Relaxed surfaces of KLiNb2O6 (P4mm)

Miller indices refer to the conventional cell with roughly a = 5.5 Å, c = 4.1 Å. A slab's termination, or an adsorbate's site, needn't be the most stable one. Unless it was free, the lattice is the bulk crystal's, which may come from another functional.

A (110) slab (3 K, 3 Li, 6 Nb and 18 O atoms), relaxed in r2SCAN+rVV10 with the first 16 atoms held:
30
Lattice="4.0431 0 0 0 7.8336 0 0 0 27.3103" pbc="T T F"
O 1.865 0 11.661
Nb 2.118 1.958 11.697
O 3.912 1.958 11.697
O 1.865 3.917 11.732
Nb 2.118 5.875 11.697
O 3.912 5.875 11.697
K 0 0 13.655
O 1.865 1.994 13.655
Li 1.303 3.917 13.655
O 1.865 5.84 13.655
O 1.865 0 15.649
Nb 2.118 1.958 15.614
O 3.912 1.958 15.614
O 1.865 3.917 15.578
Nb 2.118 5.875 15.614
O 3.912 5.875 15.614
O 3.884 5.499 7.409
O 1.865 7.648 7.608
Nb 1.922 5.934 7.751
Li 1.51 0.353 9.519
K 3.982 3.63 9.645
O 1.887 5.763 9.555
O 1.902 2.047 9.812
O 1.902 2.047 17.498
K 3.982 3.63 17.666
Li 1.51 0.353 17.791
O 1.887 5.763 17.755
Nb 1.922 5.934 19.559
O 1.865 7.648 19.703
O 3.884 5.499 19.902

A (110) slab (5 K, 5 Li, 10 Nb and 30 O atoms), relaxed in r2SCAN+rVV10 with the first 16 atoms held:
50
Lattice="4.0431 0 0 0 7.8336 0 0 0 35.1439" pbc="T T F"
O 1.865 0 15.649
Nb 2.118 1.958 15.614
O 3.912 1.958 15.614
O 1.865 3.917 15.578
Nb 2.118 5.875 15.614
O 3.912 5.875 15.614
Li 1.303 0 17.572
O 1.865 1.923 17.572
K 0 3.917 17.572
O 1.865 5.911 17.572
O 1.865 0 19.495
Nb 2.118 1.958 19.53
O 3.912 1.958 19.53
Nb 2.118 5.875 19.53
O 3.912 5.875 19.53
O 1.865 3.917 19.566
O 3.907 5.454 7.315
O 1.884 7.613 7.597
Nb 1.926 5.885 7.673
Li 1.581 0.312 9.432
O 1.898 5.626 9.451
K 3.969 3.711 9.607
O 1.908 2.077 9.742
O 1.825 7.765 11.414
O 3.882 5.838 11.511
Nb 2.069 1.917 11.567
O 3.905 1.946 11.712
O 1.799 3.932 11.731
Nb 2.067 5.829 11.702
K 4.026 0.049 13.616
Li 1.19 3.791 13.632
O 1.881 5.9 13.595
O 1.857 1.954 13.669
K 4.026 0.049 21.527
O 1.857 1.954 21.475
Li 1.19 3.791 21.512
O 1.881 5.9 21.548
O 3.905 1.946 23.432
O 1.799 3.932 23.413
Nb 2.067 5.829 23.442
Nb 2.069 1.917 23.577
O 3.882 5.838 23.633
O 1.825 7.765 23.73
O 1.908 2.077 25.402
K 3.969 3.711 25.536
Li 1.581 0.312 25.712
O 1.898 5.626 25.693
Nb 1.926 5.885 27.471
O 1.884 7.613 27.547
O 3.907 5.454 27.828
